Relaxed point defects in Ac3SbAsTe2Cs (P2/m)

Each is one defect in a periodic cell, named by the atoms that it adds and removes. Nearby atoms may have rearranged, and its site needn't be the most stable one. Unless it was free, the lattice is the bulk crystal's, which may come from another functional.

One interstitial Sb atom (Ac18As6Cs6Sb7Te12, charge -3), loosely relaxed in r2SCAN+rVV10:
49
Lattice="8.2203 4.7384 -0.0027 -8.2203 9.4767 0.0027 5.4748 0 16.5966" pbc="T T T"
Ac -4.103 7.106 0.004
As -1.571 11.899 1.647
As -1.347 2.367 1.819
As -1.184 7.111 1.8
Sb -5.604 9.512 1.766
Sb 2.699 4.726 1.854
Sb 2.684 9.436 1.887
Sb -4.688 7.275 3.548
Ac 5.456 4.816 3.608
Ac -2.535 9.462 3.61
Ac 1.319 2.338 3.721
Ac -2.523 4.719 3.678
Ac 1.322 7.1 3.746
Ac 0.555 11.831 3.779
Te 4.194 2.325 5.514
Te 4.134 7.139 5.568
Te 0.129 4.685 5.693
Te 8.083 4.836 5.739
Te 0.021 9.418 5.819
Te -3.494 6.888 6.127
Cs 2.819 4.714 8.249
Cs 2.766 14.142 8.203
Cs 6.817 2.357 8.3
Cs 6.8 7.206 8.293
Cs 2.762 9.419 8.333
Cs -0.987 7.066 8.517
Te 5.469 4.755 10.85
Te 9.568 7.112 10.914
Te -2.73 9.458 10.889
Te 5.501 9.496 10.92
Te 1.349 11.821 10.965
Te 1.472 7.075 11.101
Ac 4.145 2.382 12.779
Ac 4.15 11.852 12.816
Ac 8.111 4.751 12.851
Ac 4.237 7.117 12.865
Ac -0.095 9.481 12.913
Ac 8.142 9.468 12.924
As 6.794 2.382 14.615
Sb 10.9 4.759 14.615
Sb 2.754 4.742 14.677
As 6.87 7.096 14.673
Sb 2.745 9.46 14.664
As 6.834 11.839 14.683
Ac 9.511 2.355 16.511
Ac 13.62 4.73 16.537
Ac 5.487 4.755 16.545
Ac 9.593 7.135 16.575
Ac 5.484 9.477 16.561

One interstitial Sb atom (Ac18As6Cs6Sb7Te12, charge +2, atomic moments summing to 0.5 μB), loosely relaxed in r2SCAN+rVV10:
49
Lattice="8.2203 4.7384 -0.0027 -8.2203 9.4767 0.0027 5.4748 0 16.5966" pbc="T T T"
Ac 4.185 6.956 0.106
Ac -4.069 7.095 0.068
Ac 0.037 9.407 0.067
Ac -3.922 11.808 0.109
Ac -0.031 14.068 0.131
Ac -0.128 4.632 0.694
Sb -5.446 9.435 1.918
Sb 2.803 9.404 1.91
As -1.297 11.769 1.933
Sb 2.833 4.641 2.02
As 6.839 6.921 2.033
As -1.362 7.129 1.992
Ac -2.644 9.427 3.824
Ac 1.368 2.244 3.941
Ac 5.603 4.628 3.891
Ac -2.718 4.683 3.898
Ac 1.367 7.083 3.901
Ac 1.365 11.778 3.862
Te 4.152 2.27 5.689
Te 0.027 4.686 5.662
Te 4.148 7.034 5.659
Te -4.079 7.07 5.665
Te 0.044 9.42 5.719
Te 8.284 4.631 5.778
Cs 2.736 4.711 8.236
Cs 6.916 7.12 8.244
Cs -1.312 7.048 8.288
Cs 2.803 9.411 8.317
Cs -1.281 11.708 8.31
Cs 2.798 14.137 8.348
Te 5.541 4.694 10.637
Te 9.609 7.174 10.928
Te -2.651 9.387 10.929
Te 5.592 9.455 10.918
Te 1.407 7.025 10.989
Te 1.45 11.727 11.016
Ac 4.191 2.334 12.579
Ac 8.292 4.733 12.59
Ac 4.248 7.051 12.635
Ac 0.032 9.333 12.836
Ac 4.241 11.792 12.831
Ac 8.192 9.47 12.874
As 5.661 4.823 14.358
Sb 11.02 4.721 14.646
Sb 2.812 9.395 14.703
Sb 6.859 2.421 14.84
Sb 2.882 4.661 14.788
As 6.97 7.097 14.784
As 6.919 11.787 14.77

One interstitial Sb atom (Ac18As6Cs6Sb7Te12, charge +4, atomic moments summing to 0.5 μB), loosely relaxed in r2SCAN+rVV10:
49
Lattice="8.2203 4.7384 -0.0027 -8.2203 9.4767 0.0027 5.4748 0 16.5966" pbc="T T T"
Sb 1.138 11.869 0.893
As -1.329 11.869 1.849
As -1.407 2.463 1.891
Sb 2.77 4.727 1.903
As -1.342 7.03 1.893
Sb -5.525 9.479 1.91
Sb 2.656 9.492 1.94
Ac -2.651 4.748 3.806
Ac 5.549 4.839 3.774
Ac -2.595 9.387 3.772
Ac 1.288 2.426 3.865
Ac 1.296 7.035 3.877
Ac 1.378 11.874 4.262
Te 4.176 2.325 5.44
Te 4.094 7.143 5.573
Te -0.036 4.735 5.728
Te -3.985 7.127 5.702
Te 8.18 4.83 5.771
Te -0.013 9.4 5.757
Cs 2.79 0.055 8.319
Cs 2.74 4.738 8.262
Cs 6.793 7.18 8.327
Cs -1.426 11.812 8.297
Cs -1.327 7.066 8.392
Cs 2.771 9.412 8.369
Te 5.478 4.737 10.841
Te -2.711 9.434 10.948
Te 9.577 7.125 10.954
Te 5.504 9.503 10.993
Te 1.355 11.816 10.968
Te 1.299 7.096 11.093
Ac 4.163 2.381 12.656
Ac 8.15 4.737 12.731
Ac 4.153 7.066 12.683
Ac 4.107 11.851 12.749
Ac 8.191 9.383 12.832
Ac -0.06 9.538 12.829
Sb 10.924 4.771 14.64
As 6.878 2.444 14.678
Sb 2.791 4.69 14.688
As 6.872 7.013 14.677
Sb 2.729 9.467 14.69
As 6.781 11.82 14.832
Ac 5.408 8.999 16.445
Ac 5.327 0.511 16.482
Ac 9.574 2.415 16.487
Ac 9.562 7.09 16.545
Ac 5.529 4.717 16.564
Ac 1.622 7.045 16.557

One interstitial Sb atom (Ac18As6Cs6Sb7Te12, charge -2, atomic moments summing to 0.2 μB), loosely relaxed in r2SCAN+rVV10:
49
Lattice="8.2203 4.7384 -0.0027 -8.2203 9.4767 0.0027 5.4748 0 16.5966" pbc="T T T"
Ac -4.113 7.103 0.023
As -1.488 12.02 1.557
As -1.38 2.436 1.821
Sb 2.693 4.726 1.803
As -1.306 7.141 1.786
Sb -5.523 9.47 1.833
Sb 2.669 9.453 1.847
Ac -2.442 9.695 3.446
Ac 5.489 4.846 3.588
Ac 0.916 11.791 3.55
Ac 1.3 2.34 3.733
Ac 1.299 7.088 3.704
Ac -2.744 4.884 3.793
Sb -4.511 7.739 4.636
Te 4.182 2.423 5.471
Te 4.052 7.088 5.528
Te 0.084 4.724 5.608
Te 8.093 4.754 5.602
Te -0.019 9.455 5.649
Te 4.684 10.976 6.744
Cs 2.803 14.053 8.1
Cs 6.825 2.384 8.219
Cs 2.788 4.675 8.224
Cs 6.768 7.207 8.192
Cs -0.79 7.161 8.509
Cs 2.467 9.109 8.5
Te 5.473 4.767 10.789
Te -2.714 9.469 10.834
Te 9.549 7.096 10.864
Te 5.509 9.471 10.855
Te 1.323 11.806 10.939
Te 1.446 6.995 11.221
Ac 4.14 2.394 12.696
Ac 4.158 11.84 12.73
Ac 8.122 4.742 12.796
Ac 4.254 7.097 12.83
Ac 8.12 9.42 12.897
Ac -0.102 9.472 12.882
As 6.79 2.4 14.61
Sb 10.933 4.766 14.582
Sb 2.736 9.464 14.646
Sb 2.741 4.725 14.657
As 6.857 7.078 14.687
As 6.815 11.85 14.663
Ac 5.454 0.071 16.509
Ac 9.518 2.379 16.489
Ac 5.496 9.474 16.477
Ac 5.432 4.743 16.57
Ac 9.595 7.129 16.577

One interstitial Cs atom (Ac18As6Cs7Sb6Te12, charge +1), loosely relaxed in r2SCAN+rVV10:
49
Lattice="8.2203 4.7384 -0.0027 -8.2203 9.4767 0.0027 5.4748 0 16.5966" pbc="T T T"
As -1.352 2.365 1.821
As -1.347 7.107 1.837
As -1.337 11.847 1.813
Sb 2.734 4.733 1.875
Sb -5.5 9.49 1.871
Sb 2.736 9.462 1.881
Ac 5.591 4.729 3.616
Ac -2.652 9.494 3.632
Ac 1.263 2.383 3.744
Ac -2.64 4.713 3.661
Ac 1.293 11.837 3.691
Ac 1.302 7.086 3.771
Te 4.092 2.421 5.418
Te 4.178 7.026 5.473
Te -3.995 7.119 5.476
Te -0.023 4.739 5.676
Te 8.214 4.745 5.675
Te -0.045 9.432 5.663
Cs 1.596 11.737 7.706
Cs 6.395 2.449 8.294
Cs 2.647 4.753 8.276
Cs -1.404 7.11 8.293
Cs 6.906 7.107 8.285
Cs 2.889 0.63 8.382
Cs 3.077 8.72 8.405
Te 5.43 4.802 10.888
Te -2.733 9.482 10.906
Te 5.519 9.491 10.929
Te 1.299 7.081 11.068
Te 9.542 7.164 11.067
Te 1.325 11.875 11.141
Ac 4.181 2.393 12.807
Ac 4.161 7.127 12.822
Ac 4.184 11.855 12.799
Ac 8.1 4.775 12.891
Ac -0.101 9.475 12.903
Ac 8.12 9.487 12.942
As 6.816 2.388 14.718
Sb 2.745 4.745 14.704
Sb 10.955 4.754 14.667
As 6.814 7.107 14.742
Sb 2.736 9.487 14.692
As 6.82 11.857 14.744
Ac 9.57 2.384 16.55
Ac 5.472 0.013 16.551
Ac 5.476 4.746 16.589
Ac 1.371 7.111 16.589
Ac 9.585 7.101 16.576
Ac 5.472 9.467 16.58

One interstitial Ac atom (Ac19As6Cs6Sb6Te12, charge +3), relaxed in r2SCAN+rVV10:
49
Lattice="8.2203 4.7384 -0.0027 -8.2203 9.4767 0.0027 5.4748 0 16.5966" pbc="T T T"
As -1.348 2.345 1.841
As -1.352 7.128 1.848
Sb 2.721 4.756 1.926
Sb -5.484 9.456 1.898
Sb 2.724 9.466 1.866
As -1.353 11.832 1.884
Ac -2.608 4.724 3.379
Ac 5.585 4.686 3.67
Ac 1.257 7.138 3.722
Ac -2.669 9.514 3.667
Ac 1.289 11.823 3.738
Ac 1.316 2.326 3.77
Te 4.09 2.377 5.564
Te 8.254 4.673 5.621
Te -0.036 9.49 5.609
Te -4.044 7.013 5.691
Te 4.114 7.1 5.654
Te -0.065 4.734 5.77
Ac 5.42 9.381 7.327
Cs 6.734 2.417 8.262
Cs -5.426 9.495 8.315
Cs 2.745 4.709 8.383
Cs 7.309 6.516 8.509
Cs -1.113 7.577 8.467
Cs 2.093 9.618 8.538
Te 5.478 9.461 10.592
Te -2.736 9.526 10.942
Te 5.463 4.72 10.962
Te 1.296 11.934 11.048
Te 1.356 7.109 11.072
Te 9.641 7.116 11.095
Ac 4.16 11.866 12.744
Ac 4.194 2.373 12.844
Ac 4.177 7.11 12.776
Ac 8.132 4.763 12.914
Ac -0.093 9.513 12.911
Ac 8.139 9.473 12.858
Sb 10.979 4.71 14.694
Sb 2.731 4.761 14.689
As 6.813 7.144 14.716
Sb 2.76 9.5 14.658
As 6.811 11.834 14.69
As 6.842 2.375 14.779
Ac 5.51 4.736 16.535
Ac 1.342 7.133 16.531
Ac 9.576 7.081 16.542
Ac 5.474 9.499 16.528
Ac 9.581 2.37 16.582
Ac -2.734 9.457 16.57

Te in place of one Cs atom (Ac18As6Cs5Sb6Te13, charge +1), relaxed in r2SCAN+rVV10:
48
Lattice="8.2203 4.7384 -0.0027 -8.2203 9.4767 0.0027 5.4748 0 16.5966" pbc="T T T"
Ac 8.222 4.749 0.049
Ac 0.011 4.754 0.008
Ac -4.042 7.107 0.007
Ac 0.001 9.465 0.023
Ac -4.055 11.848 0.006
As -1.327 2.366 1.81
As -1.319 7.104 1.787
Sb 2.756 9.474 1.849
As -1.305 11.843 1.814
Sb 2.754 4.735 1.867
Sb -5.457 9.474 1.855
Ac -2.643 4.742 3.71
Ac 5.587 4.728 3.719
Ac -2.653 9.489 3.724
Ac 1.33 2.361 3.823
Ac 1.329 7.103 3.802
Ac 1.34 11.857 3.813
Te 4.135 2.367 5.513
Te -4.063 7.115 5.501
Te 4.144 7.107 5.542
Te -0.001 4.747 5.678
Te 8.253 4.727 5.705
Te 0.013 9.477 5.654
Cs 6.684 2.307 8.225
Cs 2.784 4.69 8.205
Cs 6.794 7.117 8.235
Cs -1.477 7.177 8.247
Cs 2.795 9.545 8.2
Te 9.649 4.719 9.263
Te 5.503 4.723 10.911
Te 9.745 6.996 10.932
Te 1.337 7.105 10.95
Te -2.699 9.49 10.924
Te 5.522 9.475 10.874
Te 1.494 11.937 10.932
Ac 4.162 7.11 12.724
Ac 4.325 11.864 12.829
Ac 4.343 2.35 12.859
Ac -0.092 9.406 12.922
Ac 8.106 9.529 12.909
Ac 8.084 4.759 12.972
Sb 2.757 4.707 14.612
Sb 10.992 4.731 14.64
Sb 2.776 9.505 14.619
As 6.916 2.352 14.716
As 6.859 7.122 14.68
As 6.903 11.836 14.704
Ac 9.62 7.103 16.58

Te in place of one Cs atom (Ac18As6Cs5Sb6Te13, charge -1), relaxed in r2SCAN+rVV10:
48
Lattice="8.2203 4.7384 -0.0027 -8.2203 9.4767 0.0027 5.4748 0 16.5966" pbc="T T T"
Ac -8.174 9.498 0.014
Ac -4.05 11.872 0.014
As -1.308 2.392 1.842
Sb 2.801 4.78 1.903
As -1.302 7.154 1.855
Sb -5.424 9.493 1.892
Sb 2.778 9.484 1.893
As -1.308 11.855 1.863
Ac -2.594 4.816 3.639
Ac 5.641 4.721 3.747
Ac -2.615 9.508 3.744
Ac 1.334 2.405 3.783
Ac 1.292 7.136 3.79
Ac 1.36 11.855 3.818
Te 4.196 7.162 5.485
Te 4.132 2.379 5.562
Te -0.032 4.761 5.596
Te 8.329 4.781 5.602
Te -4.045 7.121 5.583
Te 0.043 9.506 5.735
Te 5.266 6.343 8.015
Cs 6.839 2.616 8.247
Cs 10.897 4.788 8.313
Cs -1.345 7.035 8.297
Cs 2.898 9.343 8.325
Cs 2.286 4.434 8.364
Te 5.517 4.781 10.938
Te -2.687 9.525 10.862
Te 1.359 7.111 11.042
Te 5.578 9.522 10.961
Te 1.391 11.846 10.992
Te 9.595 7.059 11.157
Ac 4.216 7.151 12.742
Ac 4.228 2.392 12.789
Ac 4.22 11.882 12.755
Ac 8.17 4.72 12.897
Ac -0.046 9.499 12.859
Ac 8.178 9.484 12.904
Sb 2.81 4.776 14.706
Sb 11.023 4.751 14.702
Sb 2.784 9.512 14.69
As 6.881 2.376 14.758
As 6.868 7.122 14.755
As 6.877 11.881 14.76
Ac 5.542 4.761 16.578
Ac 1.401 7.137 16.574
Ac 9.65 7.128 16.589
Ac 5.523 9.509 16.577

Te in place of one Ac atom (Ac17As6Cs6Sb6Te13, charge -1), relaxed in r2SCAN+rVV10:
48
Lattice="8.2203 4.7384 -0.0027 -8.2203 9.4767 0.0027 5.4748 0 16.5966" pbc="T T T"
Ac -0.01 4.721 0.016
Ac -0.016 9.524 0.029
Ac -0.09 14.149 0.042
Te 2.7 2.349 0.265
As -1.382 2.369 1.872
Sb 2.779 4.874 1.918
As -1.324 7.09 1.876
Sb -5.445 9.348 1.905
Sb 2.769 9.468 1.917
As -1.138 11.836 2.009
Ac 1.301 2.362 3.688
Ac -2.658 4.722 3.729
Ac 5.621 4.678 3.677
Ac -2.589 9.533 3.655
Ac 1.289 7.117 3.84
Ac 1.344 11.826 3.897
Te 4.116 2.359 5.536
Te -3.993 7.146 5.604
Te 4.142 7.068 5.579
Te 0.033 4.688 5.677
Te 8.252 4.796 5.704
Te 0.014 9.461 5.739
Cs 2.779 4.72 8.28
Cs -1.328 7.075 8.311
Cs 6.82 7.119 8.289
Cs -5.435 9.472 8.307
Cs 2.78 9.486 8.311
Cs -1.363 11.848 8.309
Te 5.521 4.731 10.907
Te -2.681 9.43 10.927
Te 5.5 9.507 10.909
Te 1.376 7.087 10.992
Te 9.527 7.111 10.956
Te 1.369 11.843 11.019
Ac 4.092 2.327 12.712
Ac 4.198 7.131 12.793
Ac 8.184 4.746 12.911
Ac -0.006 9.448 12.92
Ac 8.128 9.494 12.885
Ac 4.136 11.848 12.887
As 6.668 2.354 14.567
Sb 2.772 4.735 14.647
Sb 10.969 4.749 14.691
As 6.865 7.097 14.736
Sb 2.786 9.448 14.717
As 6.86 11.845 14.746
Ac 9.607 7.117 16.535
Ac 1.43 7.088 16.557

Te in place of one Ac atom (Ac17As6Cs6Sb6Te13, charge -3), loosely relaxed in r2SCAN+rVV10:
48
Lattice="8.2203 4.7384 -0.0027 -8.2203 9.4767 0.0027 5.4748 0 16.5966" pbc="T T T"
Ac 4.281 7.028 0.012
Te 7.281 4.773 1.342
As -1.329 7.102 1.847
Sb -5.36 9.476 1.815
As -1.422 2.781 1.909
Sb 2.725 4.738 1.918
Sb 2.752 9.451 1.877
As -1.402 11.494 1.891
Ac 1.186 2.245 3.616
Ac 1.204 11.95 3.597
Ac -2.713 4.82 3.767
Ac 1.249 7.121 3.757
Ac -2.721 9.45 3.757
Ac 5.437 4.718 3.861
Te 4.002 2.324 5.618
Te -4.193 7.121 5.611
Te 4.074 7.158 5.63
Te 0.023 4.695 5.655
Te 8.188 4.72 5.738
Te 0.027 9.524 5.658
Cs 2.735 4.774 8.281
Cs -1.334 7.113 8.257
Cs 6.893 7.13 8.283
Cs 2.719 9.494 8.304
Cs -1.372 11.805 8.299
Cs 2.737 14.159 8.331
Te 5.504 4.742 10.825
Te 5.509 9.473 10.837
Te 9.7 7.126 10.906
Te -2.675 9.448 10.877
Te 1.378 7.153 10.979
Te 1.403 11.767 10.986
Ac 4.215 7.105 12.748
Ac 4.3 2.344 12.843
Ac 8.225 4.749 12.799
Ac 8.202 9.451 12.81
Ac 4.255 11.857 12.844
Ac -0.12 9.49 13.015
As 6.976 2.542 14.601
Sb 2.795 4.727 14.65
Sb 11.002 4.741 14.555
As 6.958 11.663 14.59
As 6.877 7.111 14.664
Sb 2.781 9.455 14.658
Ac 5.551 4.767 16.509
Ac 5.545 9.454 16.515
Ac 9.663 2.427 16.57
Ac 1.343 7.103 16.558

Te in place of one Ac atom (Ac17As6Cs6Sb6Te13, charge -2, atomic moments summing to 0.4 μB), loosely relaxed in r2SCAN+rVV10:
48
Lattice="8.2203 4.7384 -0.0027 -8.2203 9.4767 0.0027 5.4748 0 16.5966" pbc="T T T"
Ac 4.217 7.076 0.013
Te 7.102 4.74 1.017
Sb -5.475 9.469 1.832
As -1.418 2.713 1.892
Sb 2.706 4.754 1.906
As -1.343 7.101 1.851
Sb 2.745 9.455 1.884
As -1.42 11.522 1.876
Ac 1.245 2.307 3.676
Ac -2.75 9.447 3.734
Ac 1.24 11.89 3.653
Ac 5.461 4.727 3.767
Ac -2.704 4.791 3.764
Ac 1.243 7.123 3.774
Te 4.041 2.361 5.61
Te -4.179 7.108 5.601
Te 4.087 7.124 5.61
Te 0.014 4.713 5.678
Te 8.182 4.721 5.666
Te -0.016 9.514 5.662
Cs 2.759 4.772 8.295
Cs -1.342 7.117 8.266
Cs 6.918 7.112 8.268
Cs 2.713 9.487 8.3
Cs -1.341 11.829 8.299
Cs 2.741 14.165 8.311
Te 5.528 9.451 10.846
Te 5.558 4.766 10.864
Te -2.676 9.464 10.902
Te 1.391 7.146 10.995
Te 9.732 7.102 10.954
Te 1.436 11.797 11.032
Ac 4.335 2.384 12.844
Ac 8.236 4.754 12.843
Ac 4.214 7.113 12.768
Ac 8.215 9.453 12.814
Ac 4.299 11.824 12.836
Ac -0.104 9.486 13.007
As 6.98 2.537 14.61
As 6.963 11.664 14.597
Sb 2.789 4.732 14.659
Sb 11.074 4.741 14.657
As 6.888 7.111 14.68
Sb 2.781 9.468 14.675
Ac 5.526 4.775 16.517
Ac 5.539 9.451 16.519
Ac 9.595 2.386 16.588
Ac 1.327 7.112 16.561

As in place of one Cs atom (Ac18As7Cs5Sb6Te12, charge +2), relaxed in r2SCAN+rVV10:
48
Lattice="8.2203 4.7384 -0.0027 -8.2203 9.4767 0.0027 5.4748 0 16.5966" pbc="T T T"
Ac -0.034 4.766 0.037
Ac -0.036 9.458 0.042
Ac -4.072 11.848 0.034
Ac 8.178 4.742 0.063
Ac -4.07 7.098 0.052
As -1.358 2.377 1.784
Sb 2.734 4.741 1.832
As -1.35 7.107 1.799
Sb -5.487 9.472 1.838
Sb 2.727 9.465 1.845
As -1.345 11.832 1.789
Ac -2.675 4.737 3.724
Ac 5.561 4.732 3.723
Ac -2.689 9.485 3.741
Ac 1.311 2.362 3.8
Ac 1.308 7.1 3.798
Ac 1.311 11.854 3.808
Te 4.108 2.371 5.52
Te -4.104 7.113 5.511
Te 4.124 7.099 5.541
Te -0.009 4.732 5.649
Te 8.242 4.739 5.639
Te -0.002 9.468 5.643
Cs 6.8 2.393 8.148
Cs 2.766 4.717 8.207
Cs -1.449 7.1 8.179
Cs 6.871 7.052 8.2
Cs 2.789 9.526 8.193
As 10.91 4.734 9.783
Te 9.739 6.847 10.835
Te -2.988 9.462 10.752
Te 1.503 12.103 10.842
Te 5.529 4.692 10.883
Te 5.544 9.47 10.863
Te 1.253 7.198 10.959
Ac 4.158 7.105 12.696
Ac 4.247 2.423 12.896
Ac 8.102 9.544 12.931
Ac 4.234 11.769 12.873
Ac 8.054 4.764 13.015
Ac -0.114 9.421 13.003
Sb 10.986 4.722 14.614
Sb 2.736 4.755 14.624
Sb 2.713 9.455 14.634
As 6.859 2.341 14.671
As 6.821 7.144 14.654
As 6.858 11.851 14.67
Ac 9.6 7.113 16.589

As in place of one Cs atom (Ac18As7Cs5Sb6Te12, charge -2), relaxed in r2SCAN+rVV10:
48
Lattice="8.2203 4.7384 -0.0027 -8.2203 9.4767 0.0027 5.4748 0 16.5966" pbc="T T T"
Ac 4.102 2.382 0.046
Ac -0.019 4.738 0.025
Ac 4.058 7.118 0.041
Ac -0.01 14.195 0.043
Ac -4.113 7.094 0.068
Ac -0.026 9.501 0.117
As -1.342 2.355 1.836
Sb 2.666 4.728 1.933
As -1.334 7.082 1.895
Sb -5.484 9.48 1.853
As -1.35 11.874 1.88
Sb 2.719 9.495 1.962
Ac 5.573 4.761 3.629
Ac -2.573 4.641 3.658
Ac -2.677 9.472 3.777
Ac 1.363 2.253 3.946
Ac 1.319 7.111 3.884
Ac 1.397 12.005 3.995
Te 4.11 2.662 5.617
Te 4.12 7.112 5.64
Te 4.193 11.454 5.595
Te -0.001 4.727 5.734
Te 0.01 9.515 5.724
Te 7.973 4.772 5.768
As -4.706 9.361 6.008
Cs 6.757 2.328 8.325
Cs -1.535 7.237 8.298
Cs 2.697 4.692 8.368
Cs 6.918 7.086 8.353
Cs 2.674 9.528 8.38
Te 5.467 9.484 10.936
Te 5.46 4.753 10.952
Te -2.778 9.482 10.996
Te 1.315 7.103 11.05
Te 9.561 7.121 11.108
Te 1.309 11.836 11.088
Ac 4.154 2.37 12.829
Ac 4.151 7.121 12.84
Ac 4.137 11.852 12.826
Ac 8.125 4.74 12.91
Ac -0.115 9.481 12.94
Ac 8.1 9.479 12.938
Sb 2.716 4.744 14.728
Sb 10.943 4.752 14.73
As 6.814 2.385 14.774
As 6.807 7.111 14.756
Sb 2.741 9.472 14.753
As 6.811 11.829 14.778

As in place of one Cs atom (Ac18As7Cs5Sb6Te12, charge +1, atomic moments summing to 0.5 μB), loosely relaxed in r2SCAN+rVV10:
48
Lattice="8.2203 4.7384 -0.0027 -8.2203 9.4767 0.0027 5.4748 0 16.5966" pbc="T T T"
Ac 8.196 4.746 0.019
Ac -0.024 4.757 0.016
Ac -4.084 7.104 0.005
Ac -0.018 9.463 0.004
Ac -4.085 11.846 0.003
As -1.356 2.374 1.788
Sb 2.735 4.738 1.832
As -1.349 7.106 1.797
Sb -5.488 9.474 1.831
Sb 2.733 9.467 1.837
As -1.345 11.837 1.786
Ac -2.672 4.737 3.706
Ac 5.564 4.736 3.708
Ac -2.683 9.481 3.72
Ac 1.315 2.363 3.796
Ac 1.313 7.097 3.784
Ac 1.319 11.855 3.8
Te 4.122 2.368 5.506
Te -4.091 7.111 5.504
Te 4.127 7.105 5.547
Te 8.241 4.739 5.629
Te -0.002 9.466 5.633
Te -0.014 4.738 5.65
Cs 6.809 2.403 8.147
Cs 2.773 4.686 8.198
Cs 6.887 7.048 8.198
Cs -1.462 7.12 8.18
Cs 2.771 9.547 8.186
As 10.893 4.731 10.185
Te -2.743 9.491 10.8
Te 5.522 4.696 10.902
Te 9.616 7.044 10.896
Te 1.29 7.138 10.949
Te 5.513 9.493 10.867
Te 1.335 11.888 10.894
Ac 4.151 7.11 12.698
Ac 4.216 2.379 12.847
Ac 4.193 11.83 12.811
Ac -0.09 9.444 12.945
Ac 8.109 9.514 12.9
Ac 8.094 4.753 12.972
Sb 2.744 4.745 14.625
Sb 10.977 4.725 14.641
Sb 2.742 9.473 14.631
As 6.84 2.36 14.668
As 6.822 7.117 14.653
As 6.842 11.844 14.656
Ac 9.597 7.108 16.576

As in place of one Cs atom (Ac18As7Cs5Sb6Te12, charge -1, atomic moments summing to 0.5 μB), loosely relaxed in r2SCAN+rVV10:
48
Lattice="8.2203 4.7384 -0.0027 -8.2203 9.4767 0.0027 5.4748 0 16.5966" pbc="T T T"
Ac 4.1 2.377 0.036
Ac 0.006 4.741 0.041
Ac -4.114 7.103 0.044
Ac 4.074 7.103 0.037
Ac -0.004 14.203 0.021
Ac -0.025 9.487 0.078
As -1.339 2.361 1.892
As -1.359 7.109 1.919
Sb -5.496 9.477 1.864
As -1.36 11.849 1.908
Sb 2.706 4.724 1.956
Sb 2.724 9.481 1.95
Ac -2.594 4.677 3.677
Ac 5.587 4.781 3.654
Ac -2.738 9.479 3.788
Ac 1.382 2.277 3.92
Ac 1.311 7.112 3.875
Ac 1.326 11.921 3.877
Te 4.135 7.113 5.636
Te 4.127 11.564 5.629
Te 4.174 2.636 5.682
Te 0.002 4.717 5.721
Te -0.038 9.503 5.699
Te 8.084 4.722 5.752
As -4.97 9.458 6.054
Cs -1.486 7.187 8.334
Cs 2.687 4.7 8.4
Cs 6.932 7.078 8.365
Cs 2.664 9.522 8.392
Cs -1.375 11.816 8.389
Te 5.469 4.759 10.938
Te 5.475 9.468 10.92
Te 1.323 7.11 11.04
Te -2.763 9.476 10.961
Te 9.557 7.113 11.087
Te 1.328 11.842 11.082
Ac 4.156 2.365 12.799
Ac 4.152 7.118 12.825
Ac 4.152 11.848 12.8
Ac 8.135 4.742 12.894
Ac -0.103 9.48 12.913
Ac 8.119 9.475 12.916
Sb 2.736 4.735 14.745
Sb 10.953 4.745 14.735
Sb 2.738 9.478 14.744
As 6.812 2.381 14.783
As 6.806 7.11 14.783
As 6.814 11.831 14.782

As in place of one Ac atom (Ac17As7Cs6Sb6Te12, charge +2), relaxed in r2SCAN+rVV10:
48
Lattice="8.2203 4.7384 -0.0027 -8.2203 9.4767 0.0027 5.4748 0 16.5966" pbc="T T T"
Ac -0.042 4.755 0.034
Ac 0.007 9.532 0.048
Ac -0.119 14.078 0.054
Sb 2.936 4.366 1.584
As -1.322 7.095 1.82
Sb -5.498 9.546 1.794
As -1.339 2.352 1.851
Sb 2.771 9.489 1.892
As -1.141 11.804 2.005
Ac 5.629 4.636 3.687
Ac -2.649 4.713 3.725
Ac -2.596 9.527 3.67
Ac 1.283 2.347 3.834
Ac 1.315 7.102 3.767
Ac 1.355 11.829 3.866
Te 4.128 7.029 5.479
Te -4.003 7.145 5.547
Te 4.129 2.34 5.553
Te 8.244 4.728 5.71
Te 0.038 4.753 5.653
Te 0.068 9.418 5.66
Cs 2.76 4.729 8.278
Cs -1.325 7.106 8.317
Cs 6.819 7.102 8.275
Cs -5.448 9.456 8.298
Cs 2.777 9.477 8.276
Cs -1.368 11.828 8.281
Te -2.717 9.499 10.948
Te 5.453 4.695 10.962
Te 9.554 7.097 11.01
Te 5.448 9.489 10.953
Te 1.329 11.838 11.031
Te 1.401 7.141 11.083
Ac 4.084 2.311 12.784
Ac 4.245 7.053 12.756
Ac 4.147 11.887 12.789
Ac 8.159 4.749 12.882
Ac -0.072 9.465 12.893
Ac 8.125 9.49 12.888
Sb 10.89 4.697 14.725
Sb 2.756 4.768 14.675
As 6.797 7.12 14.742
As 6.842 11.84 14.731
As 6.754 2.287 14.832
Sb 2.428 10.106 15.187
As 8.559 2.04 16.548
Ac 1.385 7.099 16.584
Ac 9.611 7.087 16.577

As in place of one Ac atom (Ac17As7Cs6Sb6Te12, charge +4), loosely relaxed in r2SCAN+rVV10:
48
Lattice="8.2203 4.7384 -0.0027 -8.2203 9.4767 0.0027 5.4748 0 16.5966" pbc="T T T"
Ac -0.065 4.763 0.009
Ac -4.124 6.991 0.006
Ac 0.012 14.179 0.027
As 2.779 2.357 0.249
As -1.346 2.325 1.802
Sb 2.75 4.716 1.791
As -1.391 7.116 1.753
Sb -5.41 9.448 1.769
As -1.313 11.779 1.753
Sb 2.738 9.457 1.864
Ac -2.653 4.675 3.733
Ac 5.521 4.733 3.721
Ac -2.668 9.424 3.693
Ac 1.303 2.33 3.783
Ac 1.275 7.057 3.813
Ac 1.37 11.833 3.827
Te 4.13 2.319 5.499
Te -4.083 7.072 5.537
Te 4.092 7.072 5.531
Te 0.007 4.682 5.648
Te 8.208 4.695 5.604
Te 0.018 9.471 5.583
Cs 6.854 7.049 8.25
Cs -1.306 11.752 8.212
Cs 2.738 4.668 8.257
Cs -1.316 7.054 8.261
Cs 2.723 9.44 8.278
Cs 2.73 14.153 8.262
Te 5.547 4.55 10.844
Te -2.682 9.423 10.912
Te 5.463 9.418 10.929
Te 9.586 6.989 11.029
Te 1.41 7.134 11.109
Te 1.42 11.712 11.157
Ac 4.317 6.879 12.611
Ac 4.285 11.831 12.737
Ac 4.133 2.297 12.752
Ac 8.162 9.413 12.822
Ac 8.159 4.644 12.877
Ac -0.143 9.407 12.875
Sb 2.758 4.724 14.634
As 6.789 2.314 14.714
Sb 10.978 4.601 14.739
As 6.804 7.069 14.684
As 6.857 11.792 14.735
Sb 2.722 11.525 16.118
Ac 9.606 7.083 16.585
Ac 5.586 9.362 16.56
